Relaxed structures from a DFT study of the reaction N-SiH3* + NH2 → N-SiH2* + NH3 (hydrogen abstraction by a radical; following N-H* + SiH3(NiPr2) → N-SiH3* + HNiPr2; the grafted Si is bonded to one NH of the surface) on β-Si3N4(0001) with 6.0 NH2 and 6.0 NH per nm²

They can include metastable forms, forms that only their symmetry keeps from distorting, and reference structures, such as a clean host or a free molecule. Many lattices were held, and may come from another functional. Learned potentials proposed many of the starting structures, and made any amorphous part.

A slab (49 H, 70 N and 46 Si atoms, net moment 1 μB), relaxed in r2SCAN+rVV10 with the first 60 atoms held:
165
Lattice="13.1581 0 0 -6.5791 11.3953 0 0 0 25" pbc="T T F"
H 10.907 0.976 6
H 6.859 1.361 6
H 1.971 1.461 6
H 4.328 4.775 6
H 0.28 5.159 6
H 8.55 5.26 6
H -2.251 8.573 6
H 6.859 8.958 6
H 1.971 9.058 6
H 4.546 1.866 6.36
H -0.657 2.727 6.36
H 9.268 3.005 6.359
H -2.033 5.664 6.36
H 5.922 6.525 6.36
H 2.69 6.803 6.359
H 4.546 9.463 6.36
H -0.657 10.323 6.36
H -3.89 10.602 6.359
N 8.772 0 7.197
Si 10.487 0.212 7.197
Si 7.731 1.378 7.197
Si 1.52 2.207 7.197
N -0.203 2.392 7.197
N 4.609 2.426 7.197
N 8.752 2.779 7.197
N 2.193 3.798 7.197
Si 3.908 4.011 7.197
Si 1.152 5.177 7.197
Si 8.099 6.006 7.197
N -1.97 6.225 7.197
N 6.376 6.19 7.197
N 2.173 6.577 7.197
N -4.386 7.597 7.197
Si -2.672 7.809 7.197
Si 7.731 8.975 7.197
Si 1.52 9.804 7.197
N -0.203 9.989 7.197
N 4.609 10.023 7.197
N -4.406 10.375 7.197
N 4.386 0 8.649
N 10.985 1.02 8.649
N 1.97 1.372 8.649
N 6.782 1.406 8.649
Si 5.059 1.591 8.649
Si -1.152 2.42 8.649
Si 9.251 3.586 8.649
N -2.193 3.798 8.649
N 4.406 4.818 8.649
N 0.203 5.205 8.649
N 8.549 5.171 8.649
Si -1.52 5.39 8.649
Si 5.427 6.218 8.649
Si 2.672 7.384 8.649
N 4.386 7.597 8.649
N -2.173 8.617 8.649
N 1.97 8.969 8.649
N 6.782 9.003 8.649
Si 5.059 9.188 8.649
Si -1.152 10.017 8.649
Si -3.908 11.183 8.649
Si 10.491 0.201 10.101
Si 7.737 1.39 10.103
Si 1.505 2.209 10.102
N -0.219 2.392 10.094
N 4.619 2.414 10.095
N 8.759 2.792 10.094
N 2.193 3.8 10.132
Si 3.914 3.999 10.102
Si 1.159 5.19 10.102
Si 8.086 6.006 10.102
N -1.961 6.212 10.094
N 6.361 6.189 10.094
N 2.183 6.591 10.095
N -4.385 7.596 10.13
Si -2.664 7.797 10.102
Si 7.74 8.986 10.101
Si 1.504 9.803 10.101
N -0.22 9.988 10.093
N 4.617 10.011 10.096
N -4.4 10.39 10.094
N 2.191 11.393 10.135
N 4.383 0.001 11.643
N 10.983 1.006 11.552
N 1.952 1.378 11.555
N 6.796 1.419 11.558
Si 5.076 1.586 11.556
Si -1.165 2.409 11.555
Si 9.245 3.6 11.556
N -2.194 3.799 11.646
N 4.412 4.802 11.556
N 0.216 5.223 11.557
N 8.53 5.173 11.555
Si -1.505 5.386 11.556
Si 5.419 6.207 11.556
Si 2.673 7.4 11.555
N -2.169 8.601 11.555
N 1.95 8.97 11.558
N 6.798 9.01 11.554
Si 5.081 9.187 11.555
Si -1.168 10.008 11.552
Si -3.915 11.2 11.556
N 4.39 7.599 11.651
N -0.157 2.421 12.933
N 4.563 2.45 12.938
N 8.754 2.723 12.937
N 6.423 6.22 12.938
N -2.018 6.252 12.936
N 2.191 6.515 12.942
N -0.159 10.028 12.928
N 4.58 10.066 12.931
N -4.411 10.327 12.937
Si 10.482 0.237 13.022
Si 7.722 1.365 13.026
Si 1.535 2.207 13.02
Si 3.898 4.02 13.015
Si 1.144 5.157 13.018
Si 8.119 6.008 13.018
Si -2.682 7.826 13.019
Si 7.723 8.962 13.021
Si 1.531 9.814 13.013
N 2.194 3.797 13.181
N -4.386 7.597 13.18
N 2.197 11.394 13.198
H 4.143 1.816 13.62
H 9.514 2.676 13.62
H -0.508 3.08 13.629
H -2.437 5.619 13.619
H 2.981 6.407 13.584
H 6.082 6.901 13.618
H -3.662 10.295 13.629
H -0.502 10.699 13.617
H 4.32 9.437 13.685
H 1.835 7.929 14.32
N 10.917 1.153 14.42
N 6.721 1.292 14.426
N 2.094 1.379 14.43
N 4.337 4.934 14.418
N 0.144 5.1 14.424
N 8.68 5.174 14.423
N -2.236 8.728 14.422
N 1.971 8.935 14.433
N 6.735 8.891 14.441
H 5.32 5.138 14.544
H -0.526 5.847 14.547
H 1.751 0.439 14.582
H 11.908 1.298 14.568
H 6.052 2.034 14.577
H 8.374 4.219 14.555
H -1.255 8.93 14.559
H 6.204 9.717 14.691
H 10.491 0.792 15.265
H 7.188 1.016 15.279
H 2.022 1.927 15.278
H 3.915 4.604 15.277
H 0.642 4.904 15.283
H 8.628 5.706 15.281
H -2.677 8.423 15.279
H 7.268 8.595 15.251
Si 2.362 9.518 15.98
H 3.773 10.028 16.087
H 1.508 10.653 16.43
N 5.739 10.723 16.94
H 2.232 8.419 16.972
H 5.648 9.852 17.478
H 5.198 11.394 17.5

A slab (49 H, 70 N and 46 Si atoms, net moment 1 μB), relaxed in r2SCAN+rVV10 with the first 60 atoms held:
165
Lattice="13.1581 0 0 -6.5791 11.3953 0 0 0 25" pbc="T T F"
H 10.907 0.976 6
H 6.859 1.361 6
H 1.971 1.461 6
H 4.328 4.775 6
H 0.28 5.159 6
H 8.55 5.26 6
H -2.251 8.573 6
H 6.859 8.958 6
H 1.971 9.058 6
H 4.546 1.866 6.36
H -0.657 2.727 6.36
H 9.268 3.005 6.359
H -2.033 5.664 6.36
H 5.922 6.525 6.36
H 2.69 6.803 6.359
H 4.546 9.463 6.36
H -0.657 10.323 6.36
H -3.89 10.602 6.359
N 8.772 0 7.197
Si 10.487 0.212 7.197
Si 7.731 1.378 7.197
Si 1.52 2.207 7.197
N -0.203 2.392 7.197
N 4.609 2.426 7.197
N 8.752 2.779 7.197
N 2.193 3.798 7.197
Si 3.908 4.011 7.197
Si 1.152 5.177 7.197
Si 8.099 6.006 7.197
N -1.97 6.225 7.197
N 6.376 6.19 7.197
N 2.173 6.577 7.197
N -4.386 7.597 7.197
Si -2.672 7.809 7.197
Si 7.731 8.975 7.197
Si 1.52 9.804 7.197
N -0.203 9.989 7.197
N 4.609 10.023 7.197
N -4.406 10.375 7.197
N 4.386 0 8.649
N 10.985 1.02 8.649
N 1.97 1.372 8.649
N 6.782 1.406 8.649
Si 5.059 1.591 8.649
Si -1.152 2.42 8.649
Si 9.251 3.586 8.649
N -2.193 3.798 8.649
N 4.406 4.818 8.649
N 0.203 5.205 8.649
N 8.549 5.171 8.649
Si -1.52 5.39 8.649
Si 5.427 6.218 8.649
Si 2.672 7.384 8.649
N 4.386 7.597 8.649
N -2.173 8.617 8.649
N 1.97 8.969 8.649
N 6.782 9.003 8.649
Si 5.059 9.188 8.649
Si -1.152 10.017 8.649
Si -3.908 11.183 8.649
Si 10.49 0.201 10.1
Si 7.737 1.39 10.102
Si 1.505 2.209 10.102
N -0.22 2.391 10.095
N 4.618 2.414 10.095
N 8.759 2.792 10.094
N 2.193 3.8 10.131
Si 3.914 3.999 10.101
Si 1.159 5.19 10.102
Si 8.086 6.006 10.101
N -1.96 6.211 10.095
N 6.361 6.189 10.094
N 2.183 6.591 10.096
N -4.384 7.596 10.128
Si -2.664 7.796 10.102
Si 7.741 8.985 10.1
Si 1.504 9.803 10.101
N -0.22 9.987 10.094
N 4.617 10.011 10.097
N -4.401 10.39 10.094
N 2.19 11.393 10.133
N 4.382 0.002 11.643
N 10.978 1.009 11.551
N 1.952 1.38 11.556
N 6.795 1.42 11.556
Si 5.076 1.586 11.556
Si -1.165 2.407 11.556
Si 9.246 3.601 11.555
N -2.193 3.799 11.647
N 4.411 4.802 11.556
N 0.217 5.223 11.558
N 8.531 5.174 11.555
Si -1.505 5.386 11.557
Si 5.42 6.207 11.556
Si 2.674 7.4 11.556
N -2.169 8.6 11.555
N 1.951 8.97 11.559
N 6.8 9.006 11.553
Si 5.084 9.186 11.554
Si -1.169 10.007 11.552
Si -3.916 11.201 11.555
N 4.391 7.599 11.651
N -0.161 2.412 12.936
N 4.563 2.449 12.939
N 8.751 2.726 12.937
N 6.424 6.22 12.939
N -2.016 6.252 12.937
N 2.194 6.517 12.947
N -0.161 10.028 12.927
N 4.59 10.073 12.928
N -4.414 10.329 12.936
Si 10.479 0.236 13.019
Si 7.719 1.367 13.024
Si 1.533 2.205 13.022
Si 3.898 4.019 13.015
Si 1.144 5.157 13.02
Si 8.12 6.007 13.018
Si -2.68 7.826 13.02
Si 7.727 8.961 13.018
Si 1.528 9.821 13.009
N 8.774 0.002 13.186
N 2.194 3.797 13.18
N -4.385 7.596 13.177
H 4.145 1.814 13.621
H 9.507 2.686 13.622
H -0.515 3.064 13.636
H -2.432 5.619 13.622
H 2.99 6.394 13.579
H 6.08 6.899 13.619
H -3.675 10.312 13.638
H -0.507 10.693 13.62
H 4.408 9.46 13.715
H 1.863 7.93 14.308
N 10.903 1.137 14.43
N 6.723 1.289 14.427
N 2.091 1.384 14.437
N 4.334 4.935 14.416
N 0.145 5.101 14.426
N 8.679 5.174 14.424
N -2.236 8.726 14.424
N 1.943 8.941 14.445
N 6.741 8.897 14.442
H 5.316 5.142 14.544
H -0.521 5.852 14.549
H 1.719 0.461 14.62
H 11.889 1.263 14.617
H 6.055 2.028 14.587
H 8.364 4.223 14.561
H -1.255 8.92 14.571
H 6.287 9.762 14.714
H 7.272 8.563 15.239
H 10.408 0.834 15.26
H 7.188 0.997 15.276
H 2.044 1.952 15.274
H 3.908 4.613 15.276
H 0.648 4.912 15.284
H 8.63 5.71 15.28
H -2.687 8.429 15.279
Si 2.472 9.509 15.959
H 1.811 10.793 16.344
H 5.149 10.601 16.602
N 6.029 11.048 16.863
H 2.195 8.482 17.006
H 12.375 0.604 17.128
H 6.341 10.585 17.711
